Relaxed structures from a DFT study of the Σ9 (7 7 10)/(-1 -1 14)[1-10] asymmetric tilt grain boundary in bcc Mo

They can include metastable forms and reference structures, such as a clean host or a free molecule. Learned potentials proposed many of the starting structures, and made any amorphous part.

One form of the boundary (Mo116), relaxed in r2SCAN:
116
Lattice="4.4559 0 0 0 15.6749 0.0007 0 0.3581 26.5464" pbc="T T T"
Mo 1.114 12.462 0.156
Mo 3.342 5.908 0.299
Mo 1.114 15.13 0.575
Mo 3.342 8.638 0.813
Mo 1.114 2.113 0.984
Mo 3.342 11.347 1.28
Mo 1.114 4.807 1.396
Mo 3.342 14.048 1.736
Mo 1.114 7.509 1.84
Mo 3.342 1.012 2.148
Mo 1.114 10.223 2.361
Mo 3.342 3.687 2.529
Mo 3.342 6.403 2.945
Mo 1.114 12.946 2.852
Mo 1.114 15.611 3.319
Mo 3.342 9.107 3.53
Mo 1.114 2.619 3.655
Mo 3.342 11.868 3.927
Mo 1.114 5.262 4.068
Mo 1.114 7.846 4.37
Mo 3.342 14.486 4.449
Mo 3.342 1.558 4.894
Mo 1.114 10.842 4.986
Mo 3.342 4.221 5.057
Mo 3.342 6.83 5.842
Mo 1.114 13.379 5.801
Mo 1.114 0.496 5.942
Mo 1.114 3.102 6.299
Mo 1.114 8.811 6.545
Mo 3.342 10.994 6.556
Mo 3.342 15.153 7.024
Mo 1.114 6.326 7.352
Mo 3.342 4.181 7.53
Mo 3.342 8.612 7.876
Mo 1.114 10.896 8.089
Mo 3.342 12.952 8.27
Mo 3.342 1.707 8.526
Mo 1.114 15.112 8.503
Mo 1.114 3.98 8.93
Mo 3.342 6.235 9.109
Mo 1.114 8.417 9.438
Mo 3.342 10.664 9.656
Mo 1.114 12.847 9.834
Mo 3.342 15.053 10.043
Mo 1.114 1.58 10.142
Mo 3.342 3.788 10.454
Mo 1.114 6.025 10.656
Mo 3.342 8.245 10.93
Mo 1.114 10.476 11.199
Mo 3.342 12.698 11.412
Mo 1.114 14.91 11.619
Mo 3.342 1.437 11.769
Mo 1.114 3.645 12.004
Mo 3.342 5.866 12.232
Mo 1.114 8.098 12.505
Mo 3.342 10.32 12.771
Mo 1.114 12.548 12.957
Mo 3.342 14.749 13.221
Mo 1.114 1.285 13.325
Mo 3.342 3.486 13.589
Mo 1.114 5.714 13.776
Mo 3.342 7.936 14.042
Mo 1.114 10.168 14.314
Mo 3.342 12.389 14.543
Mo 1.114 14.597 14.777
Mo 3.342 1.124 14.927
Mo 1.114 3.336 15.134
Mo 3.342 5.558 15.348
Mo 1.114 7.789 15.616
Mo 3.342 10.009 15.89
Mo 1.114 12.246 16.093
Mo 3.342 14.454 16.404
Mo 1.114 0.981 16.503
Mo 3.342 3.187 16.712
Mo 1.114 5.37 16.89
Mo 3.342 7.617 17.108
Mo 1.114 9.799 17.438
Mo 3.342 12.055 17.616
Mo 3.342 0.923 18.043
Mo 1.114 14.327 18.021
Mo 1.114 3.082 18.277
Mo 3.342 5.138 18.457
Mo 1.114 7.422 18.67
Mo 1.114 11.853 19.017
Mo 3.342 9.708 19.194
Mo 1.114 0.881 19.522
Mo 1.114 5.041 19.991
Mo 3.342 7.223 20.002
Mo 3.342 12.932 20.247
Mo 3.342 15.538 20.604
Mo 3.342 2.655 20.745
Mo 1.114 9.204 20.704
Mo 1.114 11.813 21.49
Mo 3.342 5.193 21.561
Mo 1.114 14.476 21.652
Mo 1.114 1.548 22.098
Mo 3.342 8.188 22.177
Mo 3.342 10.773 22.479
Mo 1.114 4.166 22.62
Mo 3.342 13.415 22.891
Mo 1.114 6.928 23.016
Mo 3.342 0.423 23.227
Mo 1.114 9.631 23.601
Mo 3.342 3.088 23.695
Mo 1.114 12.347 24.018
Mo 3.342 5.811 24.185
Mo 1.114 15.022 24.399
Mo 3.342 8.525 24.706
Mo 1.114 1.987 24.81
Mo 3.342 11.228 25.151
Mo 1.114 4.688 25.266
Mo 3.342 13.921 25.563
Mo 1.114 7.396 25.733
Mo 3.342 0.904 25.972
Mo 1.114 10.126 26.248
Mo 3.342 3.572 26.39

One form of the boundary (Mo116), relaxed in r2SCAN:
116
Lattice="4.4559 0 0 0 15.6749 0.0056 0 3.0096 26.548" pbc="T T T"
Mo 3.342 4.575 0.186
Mo 1.114 13.787 0.299
Mo 3.342 7.284 0.559
Mo 1.114 0.795 0.823
Mo 3.342 9.98 0.964
Mo 1.114 3.47 1.304
Mo 3.342 12.691 1.394
Mo 1.114 6.161 1.718
Mo 3.342 15.374 1.926
Mo 1.114 8.859 2.092
Mo 3.342 2.364 2.442
Mo 1.114 11.549 2.484
Mo 3.342 5.059 2.842
Mo 1.114 14.281 2.975
Mo 3.342 7.76 3.259
Mo 1.114 1.269 3.545
Mo 3.342 10.43 3.561
Mo 1.114 3.96 4.042
Mo 3.342 13.163 4.063
Mo 1.114 6.639 4.283
Mo 3.342 15.827 4.752
Mo 1.114 9.276 4.866
Mo 1.114 12.015 5.028
Mo 3.342 2.92 5.137
Mo 3.342 5.527 5.514
Mo 1.114 14.538 5.581
Mo 3.342 8.238 5.938
Mo 3.342 10.889 6.06
Mo 1.114 1.859 6.238
Mo 1.114 6.723 6.833
Mo 3.342 13.45 7.107
Mo 1.114 11.053 7.446
Mo 3.342 1.957 7.761
Mo 1.114 4.216 7.806
Mo 1.114 15.526 7.786
Mo 3.342 6.477 8.247
Mo 1.114 8.726 8.466
Mo 3.342 10.966 8.827
Mo 1.114 13.18 8.923
Mo 3.342 15.36 9.196
Mo 1.114 1.944 9.353
Mo 3.342 4.106 9.414
Mo 1.114 6.312 9.756
Mo 3.342 8.54 9.992
Mo 1.114 10.766 10.371
Mo 3.342 13.005 10.508
Mo 1.114 15.196 10.785
Mo 3.342 1.756 10.916
Mo 1.114 3.963 11.059
Mo 3.342 6.165 11.325
Mo 1.114 8.384 11.579
Mo 3.342 10.62 11.866
Mo 1.114 12.841 12.084
Mo 3.342 15.05 12.31
Mo 1.114 1.594 12.497
Mo 3.342 3.81 12.617
Mo 1.114 6.013 12.904
Mo 3.342 8.237 13.094
Mo 1.114 10.457 13.453
Mo 3.342 12.681 13.643
Mo 1.114 14.884 13.93
Mo 3.342 17.1 14.05
Mo 1.114 3.644 14.237
Mo 3.342 5.853 14.463
Mo 1.114 8.074 14.681
Mo 3.342 10.31 14.968
Mo 1.114 12.529 15.222
Mo 3.342 14.731 15.488
Mo 1.114 16.938 15.631
Mo 3.342 3.498 15.762
Mo 1.114 5.689 16.039
Mo 3.342 7.928 16.176
Mo 1.114 10.154 16.554
Mo 3.342 12.382 16.791
Mo 1.114 14.588 17.133
Mo 3.342 16.75 17.194
Mo 1.114 3.334 17.351
Mo 3.342 5.514 17.624
Mo 1.114 7.728 17.72
Mo 3.342 9.968 18.081
Mo 1.114 12.217 18.3
Mo 3.342 14.478 18.74
Mo 3.342 3.168 18.761
Mo 1.114 16.737 18.786
Mo 3.342 7.641 19.101
Mo 1.114 5.244 19.44
Mo 3.342 11.971 19.714
Mo 3.342 16.835 20.309
Mo 1.114 7.805 20.487
Mo 1.114 10.456 20.609
Mo 3.342 4.156 20.965
Mo 1.114 13.167 21.033
Mo 1.114 15.774 21.41
Mo 3.342 6.68 21.519
Mo 3.342 9.418 21.681
Mo 1.114 2.867 21.795
Mo 3.342 12.055 22.264
Mo 1.114 5.531 22.484
Mo 3.342 14.734 22.505
Mo 1.114 8.264 22.986
Mo 3.342 17.425 23.002
Mo 1.114 10.934 23.288
Mo 3.342 4.413 23.572
Mo 1.114 13.635 23.705
Mo 3.342 7.145 24.063
Mo 1.114 16.33 24.105
Mo 3.342 9.835 24.455
Mo 1.114 3.32 24.621
Mo 3.342 12.533 24.829
Mo 1.114 6.003 25.153
Mo 3.342 15.224 25.243
Mo 1.114 8.714 25.583
Mo 3.342 17.899 25.724
Mo 1.114 11.41 25.988
Mo 3.342 4.907 26.248
Mo 1.114 14.119 26.361

One form of the boundary (Mo232), relaxed in r2SCAN:
232
Lattice="8.9117 0 -0.0022 0 15.6749 -0.001 2.2344 5.1138 26.562" pbc="T T T"
Mo 1.113 4.588 0.162
Mo 5.571 4.59 0.174
Mo 3.343 13.779 0.297
Mo 7.796 13.775 0.295
Mo 1.117 7.285 0.571
Mo 5.567 7.285 0.571
Mo 3.34 0.803 0.805
Mo 7.799 0.802 0.811
Mo 1.111 9.965 0.965
Mo 5.573 9.968 0.973
Mo 3.342 3.494 1.295
Mo 7.798 3.488 1.286
Mo 1.114 12.671 1.406
Mo 5.57 12.671 1.406
Mo 3.339 6.169 1.704
Mo 7.8 6.164 1.719
Mo 1.11 15.373 1.911
Mo 5.574 15.37 1.913
Mo 7.798 8.839 2.119
Mo 3.341 8.871 2.112
Mo 1.12 2.382 2.414
Mo 5.564 2.38 2.416
Mo 3.341 11.545 2.486
Mo 7.799 11.539 2.508
Mo 1.104 5.072 2.858
Mo 5.58 5.072 2.858
Mo 3.342 14.273 2.947
Mo 7.798 14.247 2.972
Mo 5.576 7.75 3.264
Mo 1.108 7.751 3.263
Mo 3.342 1.281 3.5
Mo 7.798 1.283 3.496
Mo 1.101 10.429 3.624
Mo 5.583 10.429 3.625
Mo 7.797 3.939 3.993
Mo 3.342 3.991 4.037
Mo 5.592 13.149 4.059
Mo 1.092 13.15 4.058
Mo 3.341 6.66 4.257
Mo 7.799 6.624 4.434
Mo 1.126 15.844 4.669
Mo 5.559 15.845 4.671
Mo 7.797 9.298 4.772
Mo 3.342 9.325 4.86
Mo 3.341 12.022 5.007
Mo 1.108 2.911 5.12
Mo 5.575 2.911 5.12
Mo 7.797 12.012 5.199
Mo 3.342 14.583 5.506
Mo 7.798 14.621 5.492
Mo 1.038 5.518 5.551
Mo 5.646 5.518 5.553
Mo 1.127 8.257 5.972
Mo 5.557 8.254 5.967
Mo 7.798 1.803 6.184
Mo 3.342 1.852 6.183
Mo 1.006 10.912 6.165
Mo 5.677 10.911 6.167
Mo 3.342 6.671 6.757
Mo 7.797 7.182 7.046
Mo 1.2 13.474 6.976
Mo 5.484 13.473 6.977
Mo 7.798 4.377 7.078
Mo 3.341 11.012 7.359
Mo 7.797 9.762 7.514
Mo 1.073 1.914 7.727
Mo 5.611 1.914 7.727
Mo 3.342 4.128 7.718
Mo 3.342 15.495 7.733
Mo 7.797 15.342 7.774
Mo 7.799 12.623 7.98
Mo 1.119 6.356 8.197
Mo 5.564 6.356 8.197
Mo 3.342 8.644 8.391
Mo 1.11 10.94 8.778
Mo 5.575 10.941 8.777
Mo 3.342 13.128 8.866
Mo 1.086 15.279 9.129
Mo 5.597 15.28 9.129
Mo 3.342 1.872 9.284
Mo 7.798 1.879 9.269
Mo 1.109 4.026 9.356
Mo 5.575 4.026 9.355
Mo 3.342 6.233 9.665
Mo 7.798 6.201 9.672
Mo 1.053 8.481 9.826
Mo 5.631 8.482 9.826
Mo 7.798 10.724 10.208
Mo 3.342 10.692 10.264
Mo 1.095 12.948 10.424
Mo 5.589 12.948 10.424
Mo 7.798 15.128 10.699
Mo 3.342 15.159 10.696
Mo 1.108 17.37 10.851
Mo 5.575 17.37 10.851
Mo 3.342 3.898 10.98
Mo 7.798 3.891 10.986
Mo 1.112 6.106 11.223
Mo 5.572 6.106 11.224
Mo 7.798 8.319 11.441
Mo 3.342 8.318 11.459
Mo 1.111 10.545 11.736
Mo 5.573 10.546 11.736
Mo 3.342 12.767 11.993
Mo 7.798 12.772 11.973
Mo 1.116 14.986 12.208
Mo 5.567 14.986 12.208
Mo 3.342 17.204 12.424
Mo 7.798 17.19 12.422
Mo 1.107 3.747 12.556
Mo 5.577 3.746 12.556
Mo 3.342 5.945 12.769
Mo 7.798 5.951 12.782
Mo 1.107 8.173 12.998
Mo 5.577 8.173 12.998
Mo 3.342 10.387 13.296
Mo 7.798 10.4 13.267
Mo 5.562 12.614 13.565
Mo 10.033 12.614 13.565
Mo 3.342 14.836 13.781
Mo 7.798 14.842 13.794
Mo 5.563 17.041 14.006
Mo 10.033 17.04 14.007
Mo 3.342 3.597 14.141
Mo 7.798 3.583 14.139
Mo 5.572 5.801 14.355
Mo 10.023 5.801 14.355
Mo 3.342 8.015 14.59
Mo 7.798 8.02 14.57
Mo 5.566 10.241 14.827
Mo 10.029 10.242 14.827
Mo 3.342 12.468 15.121
Mo 7.798 12.469 15.104
Mo 5.568 14.681 15.339
Mo 10.028 14.681 15.34
Mo 3.342 16.896 15.577
Mo 7.798 16.889 15.583
Mo 5.564 3.417 15.712
Mo 10.031 3.417 15.712
Mo 7.798 5.628 15.867
Mo 3.341 5.659 15.864
Mo 5.55 7.839 16.139
Mo 10.045 7.839 16.139
Mo 7.798 10.095 16.298
Mo 3.342 10.063 16.354
Mo 5.509 12.305 16.737
Mo 10.086 12.306 16.737
Mo 3.342 14.586 16.891
Mo 7.798 14.554 16.898
Mo 5.565 16.761 17.208
Mo 10.031 16.761 17.207
Mo 3.342 18.908 17.294
Mo 7.798 18.915 17.279
Mo 5.542 5.507 17.434
Mo 10.053 5.508 17.434
Mo 7.798 7.659 17.697
Mo 5.565 9.846 17.786
Mo 10.029 9.847 17.785
Mo 7.797 12.143 18.172
Mo 5.575 14.431 18.365
Mo 10.02 14.431 18.366
Mo 3.341 8.164 18.583
Mo 7.797 5.292 18.83
Mo 3.343 5.445 18.789
Mo 7.798 16.659 18.845
Mo 5.528 18.873 18.836
Mo 10.067 18.873 18.836
Mo 3.342 11.025 19.049
Mo 7.799 9.775 19.204
Mo 3.342 13.605 19.517
Mo 3.342 16.41 19.485
Mo 5.656 7.314 19.586
Mo 9.94 7.313 19.587
Mo 7.797 14.116 19.806
Mo 5.463 9.876 20.396
Mo 10.133 9.875 20.398
Mo 7.798 18.935 20.38
Mo 3.342 18.984 20.379
Mo 5.583 12.533 20.596
Mo 10.013 12.53 20.591
Mo 5.494 15.269 21.01
Mo 10.102 15.269 21.012
Mo 3.342 6.166 21.071
Mo 7.797 6.204 21.057
Mo 3.342 8.775 21.364
Mo 5.564 17.876 21.443
Mo 10.031 17.876 21.443
Mo 7.798 8.765 21.555
Mo 7.798 11.462 21.703
Mo 3.342 11.489 21.791
Mo 5.581 4.942 21.892
Mo 10.014 4.943 21.894
Mo 3.341 14.163 22.128
Mo 7.798 14.127 22.306
Mo 5.548 7.639 22.504
Mo 10.047 7.637 22.505
Mo 7.797 16.796 22.525
Mo 3.342 16.848 22.569
Mo 5.557 10.358 22.938
Mo 10.039 10.358 22.938
Mo 3.342 19.504 23.067
Mo 7.798 19.506 23.063
Mo 5.563 13.037 23.299
Mo 10.032 13.036 23.3
Mo 3.342 6.54 23.59
Mo 7.797 6.514 23.616
Mo 5.56 15.715 23.705
Mo 10.035 15.715 23.705
Mo 3.341 9.248 24.055
Mo 7.799 9.242 24.077
Mo 5.576 18.407 24.147
Mo 10.02 18.405 24.149
Mo 3.341 11.948 24.444
Mo 7.799 11.916 24.451
Mo 5.566 5.417 24.65
Mo 10.029 5.414 24.652
Mo 3.339 14.623 24.844
Mo 7.8 14.618 24.859
Mo 5.569 8.116 25.157
Mo 10.026 8.116 25.156
Mo 3.342 17.299 25.277
Mo 7.797 17.293 25.268
Mo 5.567 10.819 25.59
Mo 10.028 10.822 25.598
Mo 3.34 19.985 25.752
Mo 7.799 19.984 25.757
Mo 5.573 13.502 25.992
Mo 10.023 13.502 25.992
Mo 3.343 7.012 26.268
Mo 7.797 7.008 26.266
Mo 5.569 16.197 26.389
Mo 10.026 16.199 26.401

One form of the boundary (Mo114), relaxed in r2SCAN:
114
Lattice="4.4559 0 0.0001 0 15.6749 -0.0005 -1.8112 7.0924 25.9107" pbc="T T T"
Mo 0 7.837 0
Mo 2.23 1.359 0.23
Mo 0.003 10.511 0.435
Mo 2.225 4.068 0.691
Mo -0.005 13.199 0.887
Mo 2.239 6.744 1.136
Mo -0.019 15.903 1.331
Mo 2.24 9.405 1.566
Mo -0.004 2.955 1.79
Mo 2.229 12.088 2.006
Mo 0.007 5.663 2.251
Mo 2.203 14.789 2.461
Mo 0.028 8.331 2.696
Mo 2.186 1.812 2.852
Mo 0.029 10.982 3.117
Mo 2.266 4.553 3.418
Mo -0.022 13.671 3.532
Mo 2.259 7.242 3.884
Mo -0.059 16.354 3.977
Mo 2.269 9.919 4.294
Mo -0.05 3.429 4.402
Mo 2.286 12.6 4.706
Mo 0.245 6.121 4.899
Mo 2.081 15.315 5.236
Mo 2.11 2.281 5.428
Mo -0.282 8.748 5.412
Mo 0.438 11.304 5.785
Mo -0.222 14.035 6.082
Mo -0.3 17.15 6.575
Mo 1.157 4.263 6.746
Mo 3.117 6.185 6.749
Mo 1.602 8.562 6.945
Mo 3.077 10.964 7.272
Mo 1.589 13.313 7.64
Mo 3.517 3.89 8.198
Mo 3.667 15.245 8.155
Mo 1.55 17.347 8.169
Mo 1.215 6.2 8.399
Mo 3.563 8.441 8.495
Mo 1.196 10.693 8.824
Mo 3.604 12.891 9.22
Mo 1.406 15.094 9.622
Mo 3.63 17.307 9.749
Mo 1.32 3.831 9.809
Mo 3.505 6.054 9.911
Mo 1.291 8.293 10.096
Mo 3.515 10.524 10.397
Mo 1.338 12.72 10.78
Mo 3.595 14.924 11.154
Mo 1.359 17.155 11.29
Mo 3.558 3.696 11.372
Mo 1.299 5.925 11.5
Mo 3.53 8.155 11.653
Mo 1.306 10.358 11.973
Mo 3.562 12.562 12.354
Mo 1.347 14.771 12.676
Mo -0.881 16.995 12.864
Mo 1.322 3.546 12.955
Mo 3.526 5.771 13.047
Mo 1.298 7.995 13.235
Mo -0.917 10.205 13.557
Mo 1.339 12.408 13.938
Mo -0.885 14.612 14.258
Mo 1.346 16.841 14.411
Mo -0.913 19.071 14.538
Mo 1.286 5.612 14.62
Mo -0.95 7.843 14.757
Mo 1.307 10.047 15.131
Mo -0.87 12.243 15.514
Mo 1.354 14.473 15.815
Mo -0.86 16.712 16
Mo 1.325 18.936 16.102
Mo -0.985 5.46 16.162
Mo 1.239 7.672 16.289
Mo -0.959 9.876 16.691
Mo 1.449 12.074 17.087
Mo -0.918 14.326 17.416
Mo 1.43 16.566 17.512
Mo 1.095 5.419 17.742
Mo -0.872 18.876 17.713
Mo -1.022 7.521 17.755
Mo 1.056 9.453 18.271
Mo -0.432 11.802 18.639
Mo 1.043 14.204 18.966
Mo -0.472 16.581 19.162
Mo 1.488 18.503 19.165
Mo 2.945 5.617 19.336
Mo 2.867 8.731 19.829
Mo 2.207 11.463 20.126
Mo 2.927 14.018 20.499
Mo 0.535 20.485 20.483
Mo 0.563 7.452 20.675
Mo 2.4 16.645 21.012
Mo 0.359 10.167 21.205
Mo 2.695 19.337 21.509
Mo 0.376 12.847 21.617
Mo 2.704 6.413 21.934
Mo 0.386 15.525 22.027
Mo 2.666 9.096 22.379
Mo 0.379 18.213 22.493
Mo 2.616 11.785 22.794
Mo 0.459 20.955 23.059
Mo 2.617 14.435 23.215
Mo 0.442 7.977 23.45
Mo 2.638 17.103 23.66
Mo 0.415 10.679 23.905
Mo 2.649 19.812 24.121
Mo 0.405 13.361 24.345
Mo 2.663 6.864 24.58
Mo 0.405 16.023 24.775
Mo 2.65 9.568 25.024
Mo 0.42 18.698 25.22
Mo 2.642 12.256 25.476
Mo 0.415 21.408 25.681

One form of the boundary (Mo236), relaxed in r2SCAN:
236
Lattice="8.9117 0 0 4.4559 15.6749 0.0037 -4.4552 6.1814 27.0114" pbc="T T T"
Mo 5.571 12.441 0.174
Mo 10.024 12.436 0.179
Mo 3.343 5.941 0.287
Mo 7.797 5.944 0.278
Mo 5.568 15.118 0.586
Mo 10.027 15.123 0.585
Mo 3.345 8.634 0.807
Mo 7.794 8.634 0.801
Mo 5.57 2.141 0.949
Mo 1.113 2.144 0.962
Mo 1.112 4.821 1.339
Mo 3.338 11.316 1.324
Mo 7.8 11.314 1.312
Mo 5.571 4.822 1.38
Mo 7.799 13.993 1.749
Mo 12.252 13.996 1.744
Mo 5.57 7.526 1.908
Mo 10.024 7.56 1.879
Mo 3.334 1.037 2.105
Mo 7.805 1.036 2.107
Mo 5.57 10.216 2.418
Mo 10.025 10.194 2.428
Mo 3.349 3.734 2.494
Mo 7.79 3.734 2.493
Mo 5.571 12.883 2.902
Mo 10.023 12.892 2.901
Mo 3.37 6.431 2.962
Mo 7.769 6.433 2.96
Mo 5.57 15.59 3.187
Mo 10.025 15.581 3.191
Mo 5.57 2.611 3.627
Mo 3.332 9.085 3.557
Mo 7.805 9.086 3.553
Mo 1.113 2.673 3.701
Mo 1.114 5.363 3.832
Mo 3.329 11.758 3.983
Mo 7.809 11.757 3.983
Mo 5.569 5.302 4.068
Mo 3.339 14.43 4.464
Mo 7.799 14.431 4.46
Mo 5.57 8.025 4.585
Mo 3.356 1.547 4.715
Mo 7.784 1.548 4.714
Mo 10.025 7.976 4.664
Mo 3.442 4.137 5.088
Mo 7.696 4.138 5.088
Mo 5.569 10.618 5.131
Mo 10.024 10.606 5.149
Mo 3.304 6.885 5.719
Mo 7.834 6.885 5.717
Mo 5.569 13.377 5.684
Mo 10.024 13.405 5.684
Mo 5.569 16.033 5.668
Mo 10.026 16.06 5.695
Mo 1.112 4.93 6.207
Mo 3.199 9.426 6.516
Mo 7.937 9.428 6.513
Mo 3.336 12.017 6.549
Mo 5.569 5.771 6.64
Mo 7.801 12.018 6.55
Mo 5.569 2.75 6.887
Mo 1.114 2.514 7.143
Mo 5.569 8.38 7.102
Mo 3.339 15.922 7.102
Mo 7.8 15.919 7.1
Mo 1.113 7.172 7.547
Mo 3.322 4.779 7.61
Mo 7.816 4.778 7.61
Mo 5.57 11.408 7.975
Mo 10.024 11.492 7.992
Mo 3.34 13.725 8.351
Mo 7.798 13.727 8.353
Mo 10.025 15.909 8.546
Mo 5.569 15.871 8.556
Mo -1.12 2.41 8.692
Mo 3.346 2.409 8.692
Mo 1.113 4.688 9.037
Mo 3.437 7.047 8.954
Mo 7.7 7.048 8.952
Mo 5.569 4.634 9.051
Mo 1.112 9.131 9.248
Mo 5.57 9.183 9.436
Mo 3.333 11.298 9.533
Mo 7.805 11.299 9.537
Mo 5.569 13.507 9.827
Mo 10.025 13.514 9.838
Mo 3.338 15.725 10.129
Mo 7.801 15.726 10.13
Mo 5.569 17.947 10.302
Mo 10.026 17.957 10.282
Mo -1.103 4.523 10.539
Mo 3.329 4.523 10.537
Mo 1.113 6.786 10.631
Mo 5.569 6.765 10.654
Mo 3.322 8.98 10.872
Mo 7.817 8.979 10.875
Mo 1.113 11.158 11.121
Mo 5.57 11.181 11.167
Mo 3.339 13.355 11.412
Mo 7.8 13.356 11.42
Mo 5.568 15.582 11.67
Mo 10.027 15.582 11.669
Mo 3.339 17.812 11.826
Mo 7.8 17.811 11.83
Mo 1.114 4.373 12.072
Mo 5.57 4.368 12.078
Mo 3.341 6.608 12.192
Mo 7.799 6.604 12.191
Mo 1.113 8.814 12.443
Mo 5.571 8.809 12.483
Mo 3.339 11.007 12.71
Mo 7.801 11.009 12.721
Mo 1.111 13.207 12.97
Mo 5.572 13.208 12.974
Mo 3.342 15.425 13.233
Mo 7.798 15.421 13.236
Mo 5.572 17.651 13.4
Mo 10.024 17.65 13.393
Mo -1.112 4.212 13.617
Mo 3.341 4.212 13.61
Mo 1.115 6.442 13.774
Mo 5.57 6.437 13.777
Mo 3.34 8.654 14.036
Mo 7.801 8.656 14.04
Mo 1.111 10.853 14.289
Mo 5.573 10.855 14.3
Mo 3.341 13.053 14.527
Mo 7.8 13.049 14.567
Mo 1.113 15.258 14.819
Mo 5.572 15.254 14.818
Mo 3.343 17.494 14.932
Mo 7.799 17.49 14.938
Mo 1.113 4.052 15.18
Mo 5.573 4.051 15.184
Mo -1.114 6.28 15.341
Mo 3.345 6.281 15.34
Mo 1.112 8.506 15.59
Mo 5.574 8.508 15.598
Mo 3.342 10.682 15.843
Mo 7.8 10.705 15.889
Mo 1.095 12.883 16.135
Mo 5.59 12.883 16.138
Mo 3.343 15.098 16.356
Mo 7.799 15.077 16.379
Mo 5.583 17.34 16.473
Mo 10.015 17.339 16.471
Mo -1.114 3.905 16.728
Mo 3.344 3.915 16.708
Mo 1.112 6.137 16.88
Mo 5.574 6.137 16.881
Mo -1.113 8.348 17.172
Mo 3.343 8.355 17.183
Mo 1.107 10.563 17.473
Mo 5.579 10.565 17.477
Mo 3.343 12.68 17.574
Mo 7.8 12.732 17.762
Mo 3.343 17.229 17.959
Mo 7.799 17.175 17.973
Mo 1.212 14.815 18.058
Mo 5.475 14.816 18.056
Mo 5.567 19.453 18.318
Mo 10.032 19.452 18.318
Mo -1.112 5.953 18.464
Mo 3.343 5.991 18.454
Mo 1.114 8.136 18.657
Mo 5.572 8.138 18.659
Mo -1.111 10.37 19.018
Mo 3.342 10.455 19.035
Mo 1.096 17.084 19.4
Mo 5.59 17.084 19.4
Mo 7.799 14.69 19.463
Mo 1.112 5.943 19.91
Mo 5.574 5.941 19.908
Mo 3.343 13.483 19.908
Mo 7.798 19.348 19.867
Mo 3.344 19.113 20.123
Mo 3.343 16.091 20.37
Mo 1.111 9.844 20.46
Mo 5.577 9.846 20.461
Mo 0.976 12.434 20.497
Mo 5.714 12.437 20.494
Mo 7.8 16.933 20.803
Mo -1.114 5.803 21.315
Mo 3.344 5.83 21.342
Mo -1.111 8.457 21.326
Mo 3.343 8.486 21.326
Mo 1.079 14.977 21.293
Mo 5.608 14.978 21.291
Mo 3.344 11.244 21.879
Mo -1.112 11.256 21.861
Mo 1.216 17.725 21.922
Mo 5.471 17.726 21.922
Mo -1.113 13.886 22.346
Mo 1.128 20.314 22.296
Mo 5.557 20.315 22.295
Mo 3.343 13.837 22.424
Mo 5.573 7.433 22.546
Mo 1.114 7.431 22.55
Mo 3.343 16.561 22.942
Mo 1.104 10.106 23.027
Mo 5.583 10.105 23.027
Mo 7.799 16.5 23.178
Mo 7.799 19.19 23.309
Mo 3.342 19.251 23.383
Mo 1.107 12.776 23.457
Mo 5.58 12.778 23.453
Mo -1.113 6.282 23.819
Mo 3.343 6.273 23.823
Mo 1.143 15.429 24.05
Mo 5.543 15.432 24.048
Mo -1.11 8.971 24.109
Mo 3.341 8.979 24.108
Mo 1.122 18.129 24.517
Mo 5.564 18.129 24.516
Mo 3.343 11.647 24.592
Mo -1.112 11.669 24.582
Mo 1.107 20.827 24.903
Mo 5.578 20.825 24.905
Mo -1.112 14.303 25.131
Mo 3.342 14.336 25.102
Mo -3.34 7.867 25.266
Mo 1.114 7.869 25.261
Mo 3.341 17.04 25.63
Mo 1.113 10.549 25.698
Mo 5.574 10.546 25.686
Mo 7.8 17.041 25.671
Mo 7.799 19.718 26.048
Mo 3.342 19.722 26.061
Mo 1.118 13.228 26.209
Mo 5.567 13.228 26.203
Mo -1.115 6.74 26.425
Mo 3.344 6.745 26.424
Mo 1.116 15.918 26.732
Mo 5.569 15.921 26.723
Mo -1.111 9.427 26.831
Mo 3.341 9.422 26.836
